Relaxed structures: Fm-3m LaSb(100) on F-43m CdTe(100)

2 cells of LaSb(100) on 2 of CdTe(100), with [010] along [001]; the film is strained by −0.2% and −0.2% in the plane and +0.3% along its normal. The learned potential PET-MAD placed the film on the substrate, for up to three pairs of terminations. DFT then relaxed up to 6 Å on each side of the interface, with the rest of the substrate held and the rest of the film rigid, and the same atoms of each slab alone.

The interface (14 Cd, 8 La, 8 Sb and 14 Te atoms), relaxed in r2SCAN+rVV10:
44
Lattice="4.6152 4.6152 0 -4.6152 4.6152 0 0 0 46.08" pbc="T T F"
Te -0.323 2.311 6.728
Cd 2.305 2.304 6.692
Te 0.319 6.923 6.724
Cd 0 0.001 8.404
Cd 0 4.618 8.408
Te -2.309 4.63 10.054
Te 2.308 4.602 10.054
Cd -2.308 2.308 11.679
Cd 2.308 2.308 11.679
Te 0 2.308 13.311
Te 0 6.923 13.311
Cd 0 0 14.943
Cd 0 4.615 14.943
Te -2.308 4.615 16.574
Te 2.308 4.615 16.574
Cd -2.308 2.308 18.206
Cd 2.308 2.308 18.206
Te 0 2.308 19.838
Te 0 6.923 19.838
Cd 0 0 21.47
Cd 0 4.615 21.47
Te -2.296 4.612 23.086
Te 2.296 4.613 23.086
Cd -2.307 6.92 24.715
Cd 2.308 6.92 24.716
Te 0.001 2.026 26.331
Te 0.001 7.201 26.332
Cd -0.004 4.613 27.295
Sb -2.184 4.612 29.534
Sb 2.195 4.612 29.532
La 0.006 2.207 29.637
La 0.006 7.017 29.638
La -2.274 4.61 32.84
La 2.288 4.61 32.839
Sb 0.007 2.264 32.874
Sb 0.007 6.956 32.874
La 0.012 2.303 36.138
Sb -2.305 4.609 36.108
Sb 2.311 4.609 36.108
La 0.012 6.918 36.138
La -2.3 4.615 39.266
La 2.315 4.615 39.266
Sb 0.004 2.305 39.429
Sb 0.004 6.92 39.429

The strained slab of Fm-3m LaSb(100) alone (8 La and 8 Sb atoms), relaxed in r2SCAN+rVV10:
16
Lattice="4.6152 4.6152 0 -4.6152 4.6152 0 0 0 23.04" pbc="T T F"
Sb -2.304 4.615 6.587
Sb 2.311 4.615 6.587
La 0.004 2.307 6.713
La 0.005 6.923 6.713
Sb 0.006 2.302 9.901
La -2.301 4.609 9.864
La 2.314 4.609 9.864
Sb 0.005 6.917 9.901
Sb -2.302 4.6 13.133
Sb 2.313 4.6 13.133
La 0.014 2.294 13.163
La 0.014 6.909 13.163
La -2.298 4.606 16.292
La 2.317 4.606 16.292
Sb 0.006 2.296 16.454
Sb 0.006 6.911 16.454

The interface (14 Cd, 8 La, 8 Sb and 14 Te atoms), relaxed in r2SCAN+rVV10:
44
Lattice="4.6152 4.6152 0 -4.6152 4.6152 0 0 0 48" pbc="T T F"
Te -0.024 2.299 7.018
Cd 0.002 0.595 9.088
Cd 0.013 4.02 9.079
Te -2.304 4.622 10.602
Te 2.309 4.622 10.614
Cd -2.283 6.926 12.258
Cd 2.286 6.935 12.259
Te 0 2.308 13.88
Te 0 6.923 13.88
Cd 0 0 15.511
Cd 0 4.615 15.511
Te -2.308 4.615 17.143
Te 2.308 4.615 17.143
Cd -2.308 2.308 18.775
Cd 2.308 2.308 18.775
Te 0 2.308 20.407
Te 0 6.923 20.407
Cd 0 0 22.038
Cd 0 4.615 22.038
Te -2.308 4.615 23.67
Te 2.308 4.615 23.67
Cd 2.26 2.271 25.297
Cd 2.26 6.959 25.296
Te -0.026 2.482 26.928
Te -0.024 6.745 26.928
Cd 3.934 4.613 28.245
Cd 1.196 4.612 28.527
Te -2.376 4.621 29.009
La -1.654 2.304 31.102
La -1.654 6.937 31.103
Sb -4.005 4.62 31.302
Sb 0.648 4.621 31.338
Sb -1.55 2.296 34.423
Sb -1.55 6.945 34.423
La -3.836 4.62 34.498
La 0.748 4.62 34.474
La -1.532 2.313 37.731
Sb -3.848 4.619 37.702
Sb 0.767 4.619 37.702
La -1.532 6.928 37.731
La -3.844 4.626 40.86
La 0.771 4.626 40.86
Sb -1.54 2.315 41.023
Sb -1.54 6.93 41.023
